Relaxed surfaces of RhSn (P213)

Miller indices refer to the conventional cell with roughly a = 5.1 Å. A slab's termination, or an adsorbate's site, needn't be the most stable one. Unless it was free, the lattice is the bulk crystal's, which may come from another functional.

A (110) slab with S added as an adsorbate (Rh24SSn24), relaxed in r2SCAN with the first 24 atoms held:
49
Lattice="5.154 7.2889 0 -5.154 7.2889 0 0 0 24.7617" pbc="T T F"
Sn -3.112 7.54 5.97
Sn 2.042 7.54 5.97
Sn -1.933 3.175 6.487
Sn -1.933 10.464 6.487
Rh -0.577 0.834 6.731
Rh -0.577 8.123 6.731
Rh 0.682 3.505 7.416
Rh 0.682 10.794 7.416
Rh -2.154 5.553 7.638
Rh 3 5.553 7.638
Sn 0.39 6.046 8.158
Sn 0.39 13.335 8.158
Rh -3.116 8.352 8.51
Rh 2.038 8.352 8.51
Sn -0.479 1.825 9.11
Sn -0.479 9.114 9.11
Sn 2.133 3.661 9.571
Sn 2.133 10.95 9.571
Rh -0.534 4.42 10.23
Sn -2.121 6.619 10.207
Sn 3.033 6.619 10.207
Rh -0.534 11.709 10.23
Rh -4.637 7.281 10.912
Rh 0.517 7.281 10.912
Rh -2.061 9.126 11.347
Rh 3.09 9.102 11.369
Sn 0.445 2.48 12.049
Rh -3.111 4.675 12.03
Sn 0.45 9.779 12.05
Rh 2.064 4.685 12.098
Sn -0.451 5.454 12.664
Sn -0.423 12.751 12.698
Sn -3.048 7.297 13.122
Sn 2.07 7.275 13.145
Rh -0.543 0.773 13.813
Rh -0.528 8.056 13.78
Sn -2.159 10.348 14.089
Sn 2.966 10.282 14.085
Rh 0.44 3.588 14.582
Rh 0.453 10.864 14.623
Rh -1.961 5.543 14.771
Rh 3.247 5.635 14.894
Rh -3.075 8.244 15.518
Rh 1.98 8.129 15.615
Sn 0.437 5.935 15.78
Sn 0.696 13.243 15.76
Sn -0.509 8.948 16.323
Sn -0.308 1.705 16.371
S 3.369 6.83 16.927

A (110) slab with S added as an adsorbate (Rh24SSn24), relaxed in r2SCAN with the first 24 atoms held:
49
Lattice="5.154 7.2889 0 -5.154 7.2889 0 0 0 24.7617" pbc="T T F"
Sn -3.112 7.54 5.97
Sn 2.042 7.54 5.97
Sn -1.933 3.175 6.487
Sn -1.933 10.464 6.487
Rh -0.577 0.834 6.731
Rh -0.577 8.123 6.731
Rh 0.682 3.505 7.416
Rh 0.682 10.794 7.416
Rh -2.154 5.553 7.638
Rh 3 5.553 7.638
Sn 0.39 6.046 8.158
Sn 0.39 13.335 8.158
Rh -3.116 8.352 8.51
Rh 2.038 8.352 8.51
Sn -0.479 1.825 9.11
Sn -0.479 9.114 9.11
Sn 2.133 3.661 9.571
Sn 2.133 10.95 9.571
Rh -0.534 4.42 10.23
Sn -2.121 6.619 10.207
Sn 3.033 6.619 10.207
Rh -0.534 11.709 10.23
Rh -4.637 7.281 10.912
Rh 0.517 7.281 10.912
Rh -2.072 9.121 11.34
Rh 3.112 9.118 11.351
Rh -3.097 4.661 12.039
Sn 0.442 2.476 12.067
Rh 2.027 4.68 12.066
Sn 0.475 9.761 12.053
Sn -0.453 5.447 12.662
Sn -0.404 12.756 12.704
Sn 2.105 7.277 13.115
Sn -3.068 7.27 13.155
Rh -0.592 8.051 13.752
Rh -0.529 0.776 13.866
Sn -2.106 10.373 13.985
Sn 3.018 10.258 14.174
Rh 0.454 10.837 14.638
Rh 0.549 3.502 14.72
Rh -1.916 5.513 14.79
Rh 3.304 5.653 14.862
Rh 1.756 8.218 15.475
Rh -3.127 8.369 15.55
Sn 0.508 5.945 15.759
Sn 0.806 13.141 15.849
Sn -0.617 8.959 16.318
Sn 4.026 7.908 16.575
S 0.668 2.415 16.747
